Relaxed structures: C2/m Ga2O3(100) on F-43m ZnSe(110)

4 cells of Ga2O3(100) on 3 of ZnSe(110), with [001] along [001]; the film is strained by −1.5% and −2.8% in the plane and +2.7% along its normal. The learned potential PET-MAD placed the film on the substrate, for up to three pairs of terminations. DFT then relaxed up to 6 Å on each side of the interface, with the rest of the substrate held and the rest of the film rigid, and the same atoms of each slab alone.

The strained slab of C2/m Ga2O3(100) alone (64 Ga and 96 O atoms), relaxed in r2SCAN+rVV10:
160
Lattice="0 5.6447 0 -11.9743 0 0 0 0 35.84" pbc="T T F"
O -9.484 0.308 6.691
O -6.491 0.308 6.691
O -3.497 0.308 6.691
O -0.503 0.308 6.692
O -9.484 2.792 6.71
O -6.491 2.792 6.711
O -3.497 2.791 6.711
O -0.504 2.792 6.711
Ga -10.981 1.548 6.956
Ga -7.988 1.547 6.956
Ga -4.994 1.547 6.956
Ga -2.001 1.547 6.956
Ga -9.484 4.378 7.654
Ga -6.491 4.377 7.655
Ga -3.497 4.377 7.655
Ga -0.504 4.378 7.655
O -10.981 4.389 8.738
O -7.987 4.388 8.738
O -4.994 4.388 8.738
O -2 4.387 8.738
O -10.981 1.523 8.856
O -7.988 1.524 8.857
O -4.994 1.524 8.857
O -2.001 1.524 8.857
Ga -9.484 1.554 9.894
Ga -6.491 1.554 9.894
Ga -3.497 1.554 9.894
Ga -0.504 1.554 9.894
Ga -10.981 4.297 10.705
Ga -7.988 4.297 10.705
Ga -4.994 4.297 10.705
Ga -2.001 4.297 10.706
O -9.484 3.109 10.815
O -6.491 3.109 10.815
O -3.497 3.109 10.815
O -0.504 3.109 10.815
O -9.484 0.013 10.898
O -6.491 0.013 10.898
O -3.497 0.013 10.898
O -0.503 0.013 10.898
O -10.982 4.516 12.747
O -7.988 4.516 12.747
O -4.994 4.516 12.747
O -2.001 4.516 12.747
Ga -9.485 0.24 12.918
Ga -6.491 0.24 12.918
Ga -3.498 0.24 12.918
Ga -0.504 0.24 12.918
O -10.982 1.44 12.851
O -7.988 1.44 12.851
O -4.995 1.44 12.851
O -2.001 1.44 12.851
Ga -10.982 2.991 13.806
Ga -7.988 2.991 13.806
Ga -4.994 2.991 13.806
Ga -2.001 2.991 13.806
O -9.485 0.103 14.871
O -6.491 0.103 14.871
O -3.498 0.103 14.871
O -0.504 0.103 14.871
O -9.485 3.018 14.867
O -6.491 3.018 14.867
O -3.498 3.018 14.867
O -0.504 3.018 14.867
Ga -10.982 0.13 15.932
Ga -7.988 0.13 15.932
Ga -4.995 0.13 15.932
Ga -2.001 0.13 15.932
Ga -9.485 2.881 16.819
Ga -6.491 2.881 16.819
Ga -3.498 2.881 16.819
Ga -0.504 2.881 16.819
O -10.982 1.681 16.887
O -7.988 1.681 16.887
O -4.994 1.681 16.887
O -2.001 1.681 16.887
O -10.982 4.25 16.99
O -7.988 4.25 16.99
O -4.995 4.25 16.99
O -2.001 4.25 16.99
O -9.485 3.099 18.849
O -6.491 3.099 18.849
O -3.498 3.099 18.849
O -0.504 3.099 18.849
O -9.485 0.023 18.952
O -6.491 0.023 18.952
O -3.498 0.023 18.952
O -0.504 0.023 18.952
Ga -10.982 4.468 19.02
Ga -7.988 4.468 19.02
Ga -4.994 4.468 19.02
Ga -2.001 4.468 19.02
Ga -9.485 1.574 19.907
Ga -6.491 1.574 19.907
Ga -3.498 1.574 19.907
Ga -0.504 1.574 19.907
O -10.982 1.602 20.968
O -7.988 1.602 20.968
O -4.994 1.602 20.968
O -2.001 1.602 20.968
O -10.982 4.331 20.973
O -7.988 4.331 20.973
O -4.995 4.331 20.973
O -2.001 4.331 20.973
Ga -9.485 4.358 22.034
Ga -6.491 4.358 22.034
Ga -3.498 4.358 22.034
Ga -0.504 4.358 22.034
Ga -10.982 1.464 22.921
Ga -7.988 1.464 22.921
Ga -4.994 1.464 22.921
Ga -2.001 1.464 22.921
O -9.485 0.264 22.988
O -6.491 0.264 22.988
O -3.498 0.264 22.988
O -0.504 0.264 22.988
O -9.485 2.833 23.092
O -6.491 2.833 23.092
O -3.498 2.833 23.092
O -0.504 2.833 23.092
O -10.983 1.689 24.937
O -7.99 1.689 24.937
O -4.996 1.689 24.937
O -2.003 1.689 24.937
O -10.984 4.236 25.014
O -7.991 4.236 25.014
O -4.997 4.236 25.014
O -2.003 4.236 25.014
Ga -9.487 3.049 25.141
Ga -6.494 3.049 25.141
Ga -3.5 3.049 25.141
Ga -0.506 3.049 25.141
Ga -10.982 0.147 25.937
Ga -7.989 0.147 25.937
Ga -4.995 0.147 25.937
Ga -2.002 0.147 25.937
O -9.486 0.175 26.976
O -6.492 0.175 26.976
O -3.499 0.175 26.976
O -0.505 0.175 26.976
O -9.485 2.957 27.11
O -6.491 2.957 27.11
O -3.497 2.957 27.11
O -0.504 2.957 27.11
Ga -10.981 2.967 28.195
Ga -7.988 2.967 28.195
Ga -4.994 2.967 28.195
Ga -2.001 2.967 28.195
Ga -9.484 0.152 28.878
Ga -6.491 0.152 28.878
Ga -3.497 0.152 28.878
Ga -0.503 0.152 28.878
O -10.98 4.554 29.139
O -7.986 4.554 29.139
O -4.992 4.554 29.139
O -1.999 4.554 29.139
O -10.981 1.389 29.158
O -7.988 1.389 29.158
O -4.994 1.389 29.158
O -2.001 1.389 29.158
